Relaxed point defects in ZnGa2O4 (Fd-3m)

Each is one defect in a periodic cell, named by the atoms that it adds and removes. Nearby atoms may have rearranged, and its site needn't be the most stable one. Unless it was free, the lattice is the bulk crystal's, which may come from another functional.

One interstitial O atom (Ga24O49Zn12, charge -2), loosely relaxed in r2SCAN:
85
Lattice="-8.3281 -4.164 4.164 -4.164 4.164 8.3281 -4.164 8.3281 -4.164" pbc="T T T"
Ga -4.171 6.258 -2.096
O -6.151 6.314 -1.997
O -10.32 4.063 -0.104
O -4.256 6.336 -0.124
O -6.084 8.199 -0.12
Ga -2.1 2.038 -0.044
Ga -8.324 4.142 0.015
Ga -6.254 6.229 0.004
O -4.048 2.003 0.073
O -6.338 4.22 0.11
O -8.209 6.062 0.124
Zn -11.471 5.24 0.996
Zn -7.284 9.373 1.015
Zn -7.277 1.033 1.089
O -4.007 0.099 1.85
O -2.119 1.979 1.947
O -10.522 1.992 1.981
O -8.22 4.22 2.008
O -6.324 6.128 1.998
Ga -10.351 8.259 1.966
Ga -2.084 -0.019 2.058
Ga -4.073 2.102 2.117
O -12.579 4.067 2.144
Ga -6.241 4.115 2.114
O -4.281 4.147 2.091
Ga -8.301 6.225 2.118
O -8.49 -0.069 2.16
O -6.077 2.127 2.208
O -10.304 6.286 2.181
O -8.368 8.142 2.374
Zn -9.367 3.109 3.146
Zn -5.239 7.315 3.113
Zn -5.188 -1 3.182
O -10.404 -0.101 4.047
O -3.971 2.547 3.992
O -8.518 -2.033 4.058
O -6.123 4.062 4.06
Ga -12.497 4.16 4.143
Ga -4.169 4.336 4.117
O -8.454 6.268 4.131
O -10.353 8.203 4.066
Ga -8.521 0.05 4.236
Ga -5.949 1.804 4.155
Ga -10.429 6.243 4.155
Ga -8.369 8.293 4.218
O -6.752 -0.139 4.266
O -4.631 0.421 4.281
O -8.27 2.004 4.28
O -10.532 4.254 4.259
O -12.414 6.144 4.263
O -6.35 8.432 4.271
O -8.242 10.315 4.262
Zn -11.456 1.094 5.205
Zn -7.254 5.149 5.182
Zn -11.466 9.361 5.177
O -6.286 1.931 6.101
O -12.405 4.261 6.148
O -8.3 0.128 6.236
Ga -8.281 2.082 6.218
Ga -10.412 4.167 6.24
O -4.046 4.335 6.156
O -10.521 6.148 6.155
Ga -12.504 6.241 6.245
Ga -6.266 8.322 6.221
O -8.253 8.423 6.156
O -10.316 2.209 6.344
O -8.421 4.072 6.335
O -14.484 6.347 6.338
O -6.162 6.347 6.306
O -12.585 8.221 6.345
Zn -5.161 3.11 7.214
Zn -9.414 -1.021 7.325
Zn -9.375 7.274 7.301
O -8.385 2.208 8.205
O -10.305 4.106 8.223
O -12.591 6.325 8.243
Ga -10.356 2.14 8.345
Ga -8.297 4.183 8.291
Ga -14.594 6.242 8.318
O -10.432 0.219 8.445
O -12.371 2.085 8.431
O -6.302 4.229 8.36
O -10.475 2.042 10.334
Ga -10.409 0.031 10.396
Ga -12.463 2.142 10.448

One interstitial O atom (Ga24O49Zn12, charge -1, atomic moments summing to 0.9 μB), loosely relaxed in r2SCAN:
85
Lattice="-8.3281 -4.164 4.164 -4.164 4.164 8.3281 -4.164 8.3281 -4.164" pbc="T T T"
Ga -6.223 8.275 -2.151
Ga -4.17 6.219 -2.088
O -6.14 6.298 -1.998
Ga -2.113 2.027 -0.054
O -10.31 4.08 -0.078
O -4.259 6.322 -0.102
O -6.138 8.191 -0.116
Ga -8.326 4.166 0.017
Ga -6.25 6.235 -0.001
O -4.074 1.973 0.093
O -6.343 4.254 0.098
O -8.231 6.151 0.123
Zn -11.479 5.216 1.033
Zn -7.3 1.038 1.056
Zn -7.275 9.335 1.069
O -4.009 0.005 1.866
O -2.102 1.9 1.861
O -10.518 1.974 1.979
O -8.219 4.239 2.012
O -6.338 6.123 2.009
Ga -6.22 4.128 2.08
Ga -8.333 6.228 2.105
O -8.462 -0.088 2.182
Ga -4.096 1.998 2.192
O -6.151 2.171 2.165
O -12.574 4.031 2.162
O -4.271 4.066 2.159
O -10.329 6.294 2.206
O -8.449 8.19 2.226
Zn -9.399 3.119 3.119
Zn -5.216 7.291 3.122
Zn -5.167 -0.911 3.199
O -8.478 -2.037 4.047
O -10.376 -0.121 4.046
O -4.686 1.132 3.993
O -3.26 2.573 3.964
Ga -6.352 1.984 4.146
O -6.066 3.964 4.094
Ga -4.085 4.249 4.145
O -8.43 6.299 4.092
O -10.341 8.207 4.077
Ga -8.449 -0.056 4.22
Ga -12.514 4.154 4.152
Ga -10.435 6.23 4.171
Ga -8.349 8.305 4.165
O -8.241 10.297 4.249
O -6.577 -0.097 4.327
O -8.299 1.959 4.266
O -10.532 4.248 4.255
O -12.424 6.137 4.27
O -6.356 8.418 4.253
Zn -11.463 1.039 5.215
Zn -7.254 5.148 5.175
Zn -11.482 9.367 5.192
O -6.381 1.934 6.137
O -12.413 4.255 6.149
O -4.036 4.278 6.138
O -8.245 8.4 6.141
O -8.336 0.072 6.208
Ga -10.426 4.157 6.231
O -10.52 6.141 6.151
Ga -6.26 8.31 6.224
Ga -6.311 -0.052 6.254
Ga -8.369 2.043 6.265
O -10.343 2.196 6.349
O -8.437 4.055 6.302
Ga -12.506 6.244 6.256
O -6.155 6.327 6.299
O -14.469 6.351 6.384
O -12.567 8.232 6.373
Zn -5.18 3.079 7.211
Zn -9.374 7.265 7.303
Zn -9.527 -1.097 7.351
O -8.393 2.212 8.213
O -10.312 4.108 8.216
Ga -8.297 4.175 8.276
O -6.315 4.207 8.329
Ga -14.583 6.251 8.328
O -12.589 6.343 8.252
O -12.384 2.031 8.435
Ga -10.372 2.177 8.386
O -10.339 0.303 8.492
Ga -10.382 0.046 10.423
Ga -12.47 2.101 10.429
O -10.496 2.067 10.377
